Relaxed structures: RuTl on amorphous SiO2

The learned potential PET-MAD made the oxide and the electrode by melting and quenching. DFT then relaxed the atoms toward forces of 0.1 eV/Å.

A periodic stack of oxide and electrode (O68Ru29Si34Tl29), relaxed in r2SCAN:
160
Lattice="10.5 0 0 0 10.5 0 0 0 26.506" pbc="T T T"
Si 5.381 1.686 0.072
Si 2.224 7.931 0.158
O 6.509 8.297 0.237
O 1.744 6.383 0.293
O 3.961 2.355 0.414
Si 5.041 9.047 0.382
O 8.998 9.444 0.367
O 8.272 3.816 0.607
Si 2.77 3.19 1.11
Si 7.895 8.531 1.095
O 6.459 1.977 1.232
O 1.819 8.903 1.398
O 8.693 7.206 1.65
Si 7.787 2.726 1.777
O 1.747 2.25 1.928
O 4.686 9.21 1.945
O 8.902 1.59 2.154
O 3.414 4.263 2.159
O 7.357 9.297 2.405
Si 1.563 9.491 2.912
O 10.485 9.993 2.917
Si 5.855 9.386 3.009
O 7.364 3.398 3.209
Si 8.993 6.833 3.196
Si 9.563 0.766 3.418
O 2.345 0.328 3.473
Si 1.716 1.851 3.498
O 5.82 0.325 3.714
O 10.197 5.77 3.662
Si 3.516 4.258 3.785
O 2.148 8.277 3.841
O 7.619 6.323 3.892
O 5.63 8.164 4.011
O 0.194 1.766 4.07
O 2.531 3.031 4.29
O 4.995 3.858 4.277
O 3.172 5.76 4.33
O 9.617 7.956 4.266
O 8.391 0.38 4.507
Si 6.516 3.429 4.608
Si 2.704 7.206 4.934
Si 6.82 0.479 4.996
Si 10.321 6.686 5.082
O 6.559 2.016 5.441
Si 7.591 6.04 5.511
Si 5.552 8.242 5.614
O 7.121 4.505 5.656
O 1.289 6.854 5.742
O 3.93 7.878 5.841
O 6.24 9.737 5.967
O 9.128 6.195 6.097
O 6.512 7.061 6.194
Tl 3.549 1.605 7.391
Tl 0.963 3.492 8.052
Tl 8.625 1.05 8.204
Tl 4.212 5.58 8.766
Tl 2.377 8.265 9.131
Tl 8.839 4.32 9.232
Tl 5.724 3.002 9.293
Tl 7.012 8.593 9.486
Tl 0.773 0.64 9.716
Tl 9.793 7.571 9.764
Tl 4.428 10.37 9.932
Ru 7.104 0.835 10.53
Ru 6.817 5.662 10.577
Tl 2.848 2.571 10.934
Tl 1.62 5.5 10.963
Ru 9.37 2.147 11.306
Tl 4.81 7.239 11.533
Ru 9.145 10.031 11.62
Ru 7.201 3.274 11.706
Ru 9.306 5.108 11.886
Ru 4.88 4.363 12.013
Ru 5.172 1.571 12.17
Ru 7.847 7.49 12.158
Ru 6.505 9.576 12.313
Tl 1.358 9.657 12.392
Ru 10.351 7.399 12.508
Ru 0.772 3.264 12.712
Ru 3.998 9.595 12.673
Ru 7.7 1.115 13.056
Ru 7.022 5.298 13.093
Ru 2.571 6.984 13.23
Ru 10.196 1.13 13.518
Ru 8.848 3.468 13.658
Ru 2.925 4.238 13.673
Ru 8.935 9.119 13.925
Ru 5.948 3.057 13.989
Ru 0.654 5.437 13.963
Tl 2.957 1.382 14.091
Ru 4.856 5.996 14.204
Ru 5.557 0.173 14.381
Ru 8.859 6.578 14.364
Ru 6.502 8.048 14.443
Ru 4.081 8.329 14.75
Ru 0.703 7.911 14.818
Tl 0.497 3.038 15.617
Ru 2.663 6.1 15.568
Tl 7.705 1.379 15.893
Tl 7.472 4.641 15.956
Tl 0.197 10.375 16.008
Tl 4.249 3.706 16.164
Tl 8.211 8.394 16.685
Tl 10.463 6.145 16.822
Tl 5.294 6.656 17.086
Tl 5.317 9.955 17.113
Tl 2.448 8.463 17.234
Tl 9.316 2.824 18.327
Tl 1.901 4.175 18.28
Tl 7.964 5.901 18.845
O 3.303 10.144 20.322
O 3.344 2.487 20.499
O 4.617 4.986 20.508
O 7.831 0.853 20.606
O 4.981 7.744 20.646
O 9.935 9.549 20.763
Si 4.497 9.269 21.048
Si 2.935 1.044 21.128
O 5.812 2.714 21.066
O 5.591 10.487 21.131
Si 4.4 3.52 21.217
O 1.325 1.005 21.267
Si 6.496 1.31 21.435
Si 4.9 6.302 21.461
Si 8.591 10.197 21.464
Si 0.363 10.369 21.871
O 7.527 9.152 22.125
O 6.205 5.845 22.399
O 3.622 6.363 22.478
O 9.525 0.494 22.587
O 3.689 1.044 22.597
O 3.942 8.993 22.555
O 3.854 3.822 22.738
O 1.157 9.455 22.931
O 7.051 1.544 22.954
Si 4.095 10.264 23.539
Si 3.56 5.19 23.606
Si 6.927 9.05 23.654
O 5.681 10.105 23.961
Si 6.274 6.054 24.058
O 6.266 7.663 24.078
O 2.137 5.26 24.38
Si 7.389 2.041 24.453
O 8.387 3.315 24.462
O 8.312 9.184 24.468
Si 1.411 9.701 24.514
O 4.857 5.429 24.597
O 2.923 10.317 24.676
O 7.512 5.568 25.027
O 0.155 0.038 25.123
O 5.962 2.318 25.194
O 1.417 8.318 25.314
O 8.181 1.013 25.424
Si 9.097 10.198 25.447
Si 8.605 4.454 25.606
O 10.153 5.035 25.596
Si 1.291 5.168 25.789
O 3.825 8.136 26.323
O 5.165 0.087 26.405
O 1.855 3.834 26.475

A periodic stack of oxide and electrode (O68Ru29Si34Tl29), relaxed in r2SCAN:
160
Lattice="10.5 0 0 0 10.5 0 0 0 27.4634" pbc="T T T"
O 3.762 0.224 0.23
O 1.506 6.056 0.16
O 2.814 3.764 0.709
O 5.414 8.76 0.978
Si 6.816 7.981 1.125
O 10.185 7.785 1.238
Si 0.629 6.489 1.464
O 7.961 9.053 1.488
Si 4.381 9.904 1.451
O 10.257 5.159 1.802
O 1.793 1.555 2.042
Si 2.587 2.993 2.142
O 3.126 9.095 2.087
O 10.15 10.341 2.111
Si 9.421 8.896 2.162
O 6.665 6.827 2.291
O 5.134 0.499 2.376
O 10.022 2.539 2.67
O 1.586 6.972 2.695
Si 0.376 1.135 2.777
O 3.98 2.754 2.919
Si 0.053 4.055 2.966
O 4.118 6.783 3.023
O 1.675 3.95 3.08
Si 2.878 7.843 3.079
Si 5.611 7.171 3.468
Si 4.754 1.494 3.588
O 9.195 8.316 3.669
O 5.75 8.813 3.746
O 0.679 0.641 4.297
O 9.987 4.732 4.284
O 6.028 2.099 4.392
O 2.795 8.529 4.545
O 3.809 0.642 4.602
O 7.451 4.363 5.011
O 8.721 2.056 5.092
O 5.868 6.877 5.078
Si 7.247 2.728 5.248
Si 8.994 8.205 5.28
Si 6.007 8.53 5.349
Si 3.35 9.805 5.399
Si 8.921 4.98 5.456
O 8.966 6.615 5.721
Si 0.519 0.073 5.814
O 7.535 8.839 5.778
O 10.155 9.164 5.905
O 4.758 9.25 6.131
O 2.067 10.228 6.313
O 9.436 4.016 6.69
O 10.359 1.208 6.765
Si 9.071 2.322 6.79
O 7.282 2.429 6.878
Tl 3.666 5.489 7.128
Tl 0.788 4.858 8.482
Tl 5.168 2.454 8.56
Tl 1.871 7.769 8.94
Tl 5.745 8.727 8.966
Tl 9.43 2.348 9.499
Tl 9.162 9.746 9.683
Tl 9.191 6.488 10.077
Tl 3.147 10.227 10.098
Tl 4.272 5.553 10.225
Tl 2.356 2.897 10.292
Tl 6.454 0.668 10.858
Tl 7.186 3.983 11.084
Ru 0.873 8.906 11.382
Tl 6.431 7.324 11.671
Ru 1.051 0.862 11.766
Ru 10.312 3.484 11.838
Tl 1.373 5.886 11.796
Ru 8.952 1.114 12.213
Ru 3.954 1.383 12.175
Ru 9.046 8.375 12.311
Ru 4.639 3.837 12.384
Ru 8.692 5.785 12.856
Ru 4.011 6.378 13.036
Ru 2.291 3.012 13.242
Ru 2.024 8.361 13.284
Tl 4.566 9.349 13.313
Ru 7.264 9.829 13.292
Ru 6.346 1.911 13.357
Ru 8.408 3.32 13.619
Ru 6.356 5.197 13.694
Ru 10.327 10.001 13.732
Ru 0.111 2.015 13.896
Ru 2.229 0.414 14.027
Ru 0.25 4.705 14.194
Ru 10.149 7.245 14.289
Ru 7.458 7.553 14.322
Ru 4.216 2.072 14.601
Ru 3.91 4.503 14.726
Ru 2.116 6.205 14.697
Ru 8.46 0.994 14.774
Ru 8.493 5.361 15.304
Ru 1.72 3.063 15.724
Tl 5.078 6.905 15.743
Tl 6.017 0.159 15.923
Ru 9.627 3.067 15.921
Tl 6.504 3.431 16.016
Tl 1.695 8.668 15.995
Ru 0.361 0.733 16.081
Tl 8.848 9.103 16.198
Tl 3.154 0.944 17.108
Tl 0.235 5.206 17.269
Tl 3.497 4.272 17.637
Tl 7.659 6.663 17.708
Tl 8.636 1.635 18.15
Tl 5.173 8.941 18.456
Tl 0.59 9.906 18.593
Tl 2.256 7.096 18.684
O 0.286 3.135 20.282
O 2.571 2.115 21.153
O 5.022 0.847 21.309
O 6.151 5.634 21.264
Si 0.979 2.12 21.41
O 8.653 4.266 21.404
O 0.439 0.594 21.54
Si 10.264 4.139 21.502
O 0.168 8.317 21.52
Si 4.02 2.069 21.838
O 4.737 3.495 21.841
O 0.336 5.651 21.77
Si 7.62 5.383 21.982
O 8.488 6.746 22.077
Si 10.092 6.998 22.299
Si 0.314 9.716 22.387
Si 5.399 4.805 22.501
O 0.453 3.127 22.616
Si 4.977 0.186 22.822
O 4.247 9.243 22.926
O 3.931 1.384 23.334
O 6.858 4.686 23.289
O 1.631 9.549 23.317
O 9.427 9.703 23.262
O 4.282 5.453 23.45
O 6.356 0.243 23.659
O 10.242 7.348 23.907
Si 3.002 9.004 23.973
O 2.908 7.442 24.376
Si 9.297 8.579 24.462
O 7.857 7.873 24.685
O 0.05 1.501 24.761
Si 3.957 6.279 24.813
Si 6.486 0.388 25.286
O 5.348 6.982 25.276
O 3.37 9.833 25.296
O 7.964 0.962 25.665
Si 6.624 7.855 25.742
O 9.72 9.504 25.748
Si 9.565 0.648 25.804
O 5.205 1.248 25.803
O 3.3 5.285 25.928
O 6.265 9.42 25.925
O 2.487 1.686 25.988
Si 0.94 2.146 26.02
Si 3.711 0.654 26.16
O 1.059 3.76 26.24
Si 2.181 4.712 26.987
O 10.39 1.352 27.069
O 7.12 7.271 27.168

A periodic stack of oxide and electrode (O68Ru29Si34Tl29), relaxed in r2SCAN:
160
Lattice="10.5 0 0 0 10.5 0 0 0 27.6807" pbc="T T T"
Si 2.111 5.355 0.135
O 10.288 2.084 0.428
Si 0.742 9.555 0.419
Si 9.997 6.708 0.641
O 0.573 5.486 0.659
O 0.272 8.096 0.873
O 3.008 4.543 1.235
O 5.509 8.427 1.207
Si 3.121 2.911 1.368
O 0.787 0.036 1.699
O 8.845 6.65 1.756
Si 0.397 1.606 1.872
O 1.76 2.436 2.114
O 4.385 2.299 2.151
O 6.215 0.301 2.367
Si 5.975 9.175 2.561
O 9.793 1.811 3.043
Si 5.463 1.564 3.107
O 7.361 8.454 3.092
Si 8.478 7.252 3.211
O 4.639 9.018 3.489
O 6.36 2.781 3.712
O 7.862 5.997 4.018
O 9.899 7.608 3.964
O 2.358 0.126 4.275
O 4.819 0.868 4.426
Si 3.88 10.037 4.512
Si 9.556 2.289 4.591
O 9.577 3.921 4.579
O 3.732 4.686 4.869
O 1.375 5.863 5.043
Si 8.606 5.106 5.149
O 8.091 1.932 5.316
Si 6.749 2.956 5.292
Si 0.206 6.994 5.272
O 0.275 1.598 5.404
Si 1.757 0.935 5.606
O 2.8 2.179 5.829
O 7.368 4.348 5.863
Si 2.785 5.659 5.87
O 3.806 9.303 5.935
Si 3.78 3.447 5.981
O 9.511 6.131 6.035
O 0.901 8.219 6.04
O 5.335 2.896 6.153
O 3.102 7.076 6.531
Si 2.393 8.707 6.692
O 1.758 10.373 6.811
O 2.997 4.46 7.064
Tl 5.59 0.257 8.054
Tl 8.752 1.837 8.465
Tl 0.927 3.629 8.965
Tl 0.026 6.843 9.1
Tl 2.624 8.629 9.286
Tl 7.53 5.975 9.682
Tl 8.504 9.482 9.664
Tl 3.541 1.763 9.946
Tl 5.563 8.236 10.104
Tl 6.392 3.122 10.427
Tl 0.737 0.458 10.577
Tl 3.729 5.408 10.622
Ru 0.663 5.319 11.378
Tl 9.269 2.885 11.562
Ru 9.934 8.039 11.642
Ru 2.073 7.431 11.748
Ru 3.596 9.496 11.809
Tl 6.227 0.236 11.978
Ru 1.914 3.351 11.955
Ru 8.887 5.8 12.223
Ru 7.44 7.919 12.279
Ru 4.373 3.382 12.51
Ru 6.288 5.342 12.538
Ru 8.999 10.383 12.561
Ru 4.767 7.333 12.72
Ru 3.097 1.085 12.778
Ru 0.999 9.541 13
Ru 0.717 1.573 13.411
Ru 6.911 2.688 13.373
Ru 2.991 5.524 13.432
Ru 0.53 6.681 13.608
Ru 0.19 4.193 13.869
Ru 2.789 8.192 14.02
Ru 9.197 8.282 14.098
Ru 8.068 4.784 14.231
Ru 4.798 9.644 14.209
Ru 4.917 1.669 14.394
Ru 2.677 3.164 14.404
Ru 9.048 2.347 14.463
Ru 6.833 7.059 14.457
Ru 5.246 4.314 14.648
Ru 2.326 0.218 14.989
Ru 10.022 10.468 14.973
Tl 7.268 10.233 15.103
Tl 4.417 6.729 15.707
Tl 1.649 5.306 16.132
Tl 0.744 2.205 16.329
Tl 0.912 8.488 16.298
Tl 7.104 3.046 16.411
Tl 8.903 6.517 16.352
Tl 3.857 2.546 16.917
Tl 4.24 9.83 16.936
Tl 9.256 0.244 17.707
Tl 6.417 7.912 17.966
Tl 9.49 4.056 18.215
Tl 5.434 4.904 18.233
Tl 2.557 7.165 18.655
Tl 2.059 0.529 18.83
O 7.124 1.391 20.445
O 9.517 2.469 20.948
O 9.618 10.294 21.021
Si 8.636 1.107 21.142
O 10.129 7.551 21.314
O 0.197 4.848 21.586
O 5.319 0.004 21.826
Si 6.386 1.235 21.938
Si 9.852 9.01 22.029
Si 9.964 3.476 22.132
Si 0.196 6.34 22.273
O 7.884 1.015 22.61
O 1.676 6.824 22.759
O 8.429 8.867 22.76
O 5.652 2.323 22.924
O 3.353 8.894 22.866
O 8.686 3.967 23.032
O 0.662 9.214 23.011
O 0.404 2.595 23.126
Si 4.666 9.789 23.152
Si 1.956 8.283 23.452
O 9.737 6.255 23.587
O 5.91 8.926 23.736
O 4.229 0.502 24.15
Si 7.507 9.005 24.063
Si 9.09 4.935 24.291
Si 5.015 1.92 24.39
Si 0.306 2.686 24.751
O 7.847 10.327 24.908
O 4.086 3.085 25
O 7.89 7.775 24.977
O 10.301 4.197 25.086
O 2.098 8.109 25.058
O 7.85 5.257 25.27
O 9.751 1.707 25.446
O 1.714 2.256 25.37
O 6.098 1.637 25.547
Si 7.037 0.477 26.141
Si 2.89 3.069 26.098
Si 7.85 6.665 26.101
O 2.328 4.545 26.42
O 4.368 8.276 26.393
Si 2.78 8.152 26.538
O 9.243 6.691 26.901
O 6.335 9.748 26.879
Si 9.589 1.177 26.961
O 6.568 6.99 27.019
O 10.182 10.172 27.042
O 8.004 1.162 27.227
Si 5.698 8.342 27.299
O 2.177 9.412 27.359
O 3.254 2.358 27.51
O 2.572 6.844 27.452

A periodic stack of oxide and electrode (O68Ru29Si34Tl29), relaxed in r2SCAN:
160
Lattice="10.5 0 0 0 10.5 0 0 0 26.8649" pbc="T T T"
Si 7.149 3.902 0.197
O 5.866 4.881 0.231
Si 4.352 5.306 0.614
O 10.313 2.632 0.672
O 8.496 4.614 0.733
O 2.37 2.007 0.95
O 8.321 9.271 0.977
O 6.94 2.613 1.153
O 0.512 5.114 1.265
Si 9.834 4.005 1.397
O 4.279 6.716 1.416
Si 3.21 7.935 1.437
O 3.736 4.176 1.577
O 1.755 7.38 1.85
O 4.694 1.757 2.04
Si 3.367 2.674 2.022
O 9.61 7.201 2.019
Si 0.524 6.432 2.215
Si 8.953 8.644 2.324
Si 6.185 2.16 2.51
O 3.637 9.059 2.494
O 9.595 3.798 2.996
O 10.138 9.502 2.995
O 7.037 0.991 3.264
O 7.716 8.615 3.363
O 2.646 2.771 3.459
O 6.019 3.37 3.603
O 0.48 1.283 3.743
O 0.588 5.86 3.746
O 6.995 6.095 3.705
Si 4.076 9.236 4.033
Si 6.778 7.646 4.215
O 4.501 0.281 4.272
Si 10.253 4.563 4.279
O 5.292 8.193 4.306
Si 10.362 10.402 4.323
Si 1.548 2.231 4.508
Si 7.534 0.873 4.826
O 8.911 0.125 5
O 0.732 3.542 5.076
O 2.901 8.998 5.098
Si 6.251 3.232 5.212
O 9.06 5.087 5.248
Si 7.566 5.682 5.205
O 7.647 2.401 5.381
O 0.706 9.822 5.548
O 2.207 1.345 5.673
O 7.411 7.247 5.723
O 6.469 0.146 5.826
Si 4.923 0.725 5.796
O 5.048 2.362 5.864
O 6.499 4.674 5.891
Si 2.289 10.196 6.136
O 3.916 0.038 6.826
Tl 1.766 6.896 7.605
Tl 8.616 8.736 7.858
Tl 10.242 2.241 8.017
Tl 1.532 9.93 8.698
Tl 6.393 2.876 9.075
Tl 8.906 5.013 9.094
Tl 4.083 5.352 9.2
Tl 6.274 10.314 9.715
Tl 3.197 1.773 9.963
Tl 6.806 7.207 10.192
Tl 0.087 7.539 10.331
Tl 3.426 8.467 10.546
Tl 9.715 0.2 10.663
Tl 0.881 3.637 10.955
Ru 8.644 2.791 11.121
Ru 6.702 4.646 11.394
Ru 2.189 6.037 11.474
Ru 3.957 3.899 11.606
Ru 9.197 5.587 11.918
Ru 6.264 2.283 11.972
Ru 4.632 0.337 12.068
Ru 4.762 6.256 12.167
Ru 8.482 8.294 12.267
Ru 5.658 8.618 12.507
Ru 7.693 0.342 12.593
Tl 1.956 0.229 12.678
Ru 10.07 1.982 13.245
Ru 7.201 6.393 13.217
Ru 0.408 7.421 13.158
Ru 2.857 7.83 13.305
Ru 8.061 3.766 13.354
Ru 0.47 4.832 13.446
Ru 9.957 9.852 13.509
Ru 3.808 2.32 13.583
Ru 5.507 4.247 13.604
Ru 3.052 5.21 13.713
Ru 5.893 1.043 14.223
Ru 1.676 2.864 14.358
Ru 5.029 7.067 14.521
Ru 7.051 9.147 14.465
Ru 4.346 9.515 14.563
Ru 8.431 1.016 14.878
Ru 1.506 9.124 14.989
Ru 0.518 0.906 15.399
Tl 9.604 3.686 15.68
Tl 1.231 6.372 15.791
Tl 7.406 6.287 15.986
Tl 3.309 1.037 16.168
Tl 6.585 2.971 16.213
Tl 9.29 8.922 16.151
Tl 4.222 4.818 16.323
Tl 6.391 10.371 17.014
Tl 4.214 7.961 17.085
Tl 1.733 3.422 17.507
Tl 9.514 1.328 17.906
Tl 1.447 9.379 17.89
Tl 9.541 5.717 18.29
Tl 4.19 10.414 19.372
O 4.62 3.872 19.873
O 7.192 3.135 20.827
O 2.317 2.172 20.874
O 10.025 3.202 20.965
Si 3.419 3.44 20.956
Si 5.771 3.927 21.097
O 2.12 4.47 21.166
O 8.74 0.971 21.413
O 10.153 9.076 21.441
Si 8.581 2.589 21.537
Si 1.099 3.182 21.465
O 6.136 5.45 21.546
O 8.293 6.942 21.687
O 4.612 3.3 22.126
Si 9.466 10.338 22.298
Si 9.308 7.996 22.371
Si 7.051 6.32 22.561
O 0.965 2.909 23.053
O 8.35 2.904 23.1
O 8.481 9.264 23.073
O 6.34 7.585 23.281
O 10.435 0.503 23.411
O 10.176 7.18 23.466
O 7.607 5.356 23.724
O 1.919 5.09 23.919
Si 0.902 3.903 24.313
Si 8.322 4.017 24.271
O 2.962 7.387 24.453
O 4.64 9.383 24.477
O 9.868 4.34 24.611
Si 5.996 8.427 24.624
O 0.79 9.037 24.92
Si 0.166 0.02 24.952
Si 0.025 7.611 25.003
Si 2.355 6.056 25.122
Si 3.866 8.294 25.428
O 7.061 9.287 25.433
O 7.479 3.463 25.527
O 9.263 0.003 25.742
O 1.519 3.381 25.697
O 5.259 7.432 25.702
O 1.134 0.924 25.83
O 0.943 6.545 25.78
O 9.163 7.82 25.836
O 3.384 5.427 26.178
Si 8.434 9.216 26.242
Si 1.19 2.227 26.769
O 3.144 8.636 26.826

A periodic stack of oxide and electrode (O68Ru29Si34Tl29), relaxed in r2SCAN:
160
Lattice="10.5 0 0 0 10.5 0 0 0 27.6426" pbc="T T T"
O 5.719 4.072 0.23
Si 0.724 5.675 0.335
O 1.281 1.388 0.583
Si 0.368 2.747 0.739
O 4.629 7.661 0.746
O 7.202 9.491 0.739
O 0.975 4.214 1
O 0.879 9.285 0.996
O 0.272 6.74 1.467
Si 5.686 4.796 1.663
O 6.957 5.878 1.744
O 9.784 2.566 1.937
O 4.21 5.418 1.926
Si 4.003 7.035 2.088
Si 0.989 8.066 2.072
O 2.516 7.6 2.324
Si 7.595 9.747 2.263
O 9.136 10.205 2.434
O 6.649 0.525 2.684
O 6.266 4.022 3.017
Si 7.42 5.235 3.203
O 7.337 8.443 3.189
O 8.92 4.662 3.337
Si 9.631 3.196 3.434
O 4.85 7.463 3.369
O 0.304 8.55 3.468
Si 10.073 9.988 3.756
O 0.771 0.586 3.918
Si 5.934 0.635 4.092
O 0.612 3.203 4.144
O 4.446 1.241 4.212
Si 6.21 7.737 4.199
O 8.705 2.263 4.356
O 7.035 6.279 4.372
O 5.726 9.562 4.578
Si 0.93 1.826 4.987
O 9.074 10.19 5.036
O 6.808 1.202 5.328
Si 3.796 1.094 5.724
Si 8.791 1.224 5.667
O 2.39 1.845 5.673
O 5.592 7.668 5.846
Tl 5.152 4.773 6.088
Si 5.192 9.213 6.126
O 3.737 9.974 6.108
O 10.344 1.63 6.154
O 4.856 1.765 6.764
Si 6.425 1.107 7.109
Tl 1.908 6.246 7.109
O 8.097 1.321 7.167
O 6.131 9.96 7.196
Tl 7.605 4.957 8.255
Tl 9.835 7.678 8.527
Tl 0.368 4.148 9.002
Tl 4.42 5.101 9.204
Tl 2.64 1.706 9.33
Tl 6.306 2.092 9.536
Tl 2.476 8.311 9.726
Tl 5.637 8.612 10.061
Tl 9.102 0.607 10.284
Ru 8.631 5.939 10.67
Ru 8.964 3.33 10.843
Ru 2.231 5.61 10.752
Ru 8.428 8.485 10.892
Ru 6.406 4.25 11.069
Ru 0.298 7.431 11.498
Ru 1.312 2.934 11.597
Ru 3.825 3.358 11.595
Tl 4.601 0.636 11.929
Ru 0.033 4.981 11.926
Ru 4.496 5.725 12.014
Ru 6.731 6.788 11.956
Tl 1.184 0.246 12.166
Ru 7.293 2.041 12.367
Ru 2.834 7.498 12.457
Ru 7.202 10.128 12.509
Ru 9.569 9.278 12.934
Ru 8.01 4.572 12.954
Ru 5.261 8.477 13.064
Ru 9.748 2.741 13.217
Ru 2.286 5.011 13.166
Ru 8.967 6.963 13.358
Ru 5.597 4.003 13.54
Ru 0.882 7.266 14.025
Tl 2.908 2.489 14.179
Ru 8.945 0.778 14.284
Ru 10.247 4.972 14.444
Ru 4.204 6.383 14.427
Ru 6.718 6.209 14.513
Ru 7.56 8.73 14.51
Tl 2.843 9.297 14.614
Tl 6.399 1.511 15.014
Ru 7.951 4.19 15.459
Ru 8.915 6.702 15.808
Tl 10.419 9.238 15.777
Tl 0.206 2.352 15.894
Tl 2.113 5.526 16.025
Tl 5.307 8.268 16.155
Tl 5.102 4.2 16.452
Tl 3.767 0.821 16.716
Tl 7.785 9.79 17.175
Tl 10.096 4.908 17.62
Tl 7.886 2.523 17.777
Tl 2.304 8.099 17.782
Tl 6.99 6.201 17.885
Tl 2.484 3.279 18.304
Tl 0.32 0.439 18.442
O 8.721 4.008 20.594
O 0.694 2.598 20.938
O 0.634 5.33 20.914
Si 10.288 3.939 21.178
O 1.903 0.149 21.883
O 1.894 7.782 21.929
Si 1.341 6.214 22.135
Si 0.991 1.513 22.152
Si 8.171 4.312 22.154
O 9.057 8.324 22.244
O 10.004 0.769 22.287
O 8.063 5.917 22.339
O 2.495 5.155 22.612
O 6.843 3.589 22.706
O 9.658 3.848 22.733
Si 1.79 9.234 22.751
Si 9.485 9.801 22.861
Si 9.098 6.916 23.099
O 1.771 2.533 23.242
O 0.13 6.395 23.172
O 4.279 3.319 23.476
O 8.061 10.154 23.502
Si 2.734 3.854 23.596
O 0.371 9.32 23.58
Si 5.833 3.039 23.882
O 2.852 9.381 23.957
O 6.188 1.454 24.09
Si 7.49 0.644 24.62
O 8.675 6.874 24.656
O 8.715 1.659 24.994
O 2.482 4.583 25.055
O 1.962 7.355 25.243
O 6.12 3.76 25.287
Si 2.426 8.926 25.466
Si 2.692 6.005 25.838
O 7.252 10.243 25.932
O 4.27 6.364 25.991
Si 8.8 6.464 26.223
O 1.387 9.946 26.204
O 3.77 8.944 26.349
O 6.228 7.972 26.373
Si 9.023 1.85 26.573
O 7.717 5.304 26.584
Si 6.852 3.941 26.716
O 10.197 5.816 26.731
Si 4.719 7.713 26.791
O 10.192 2.903 26.902
O 8.676 7.94 26.918
Si 7.398 8.944 26.899
O 7.671 2.584 27.129
O 9.618 0.429 27.195
O 2.188 5.969 27.37
Si 0.677 10.491 27.58
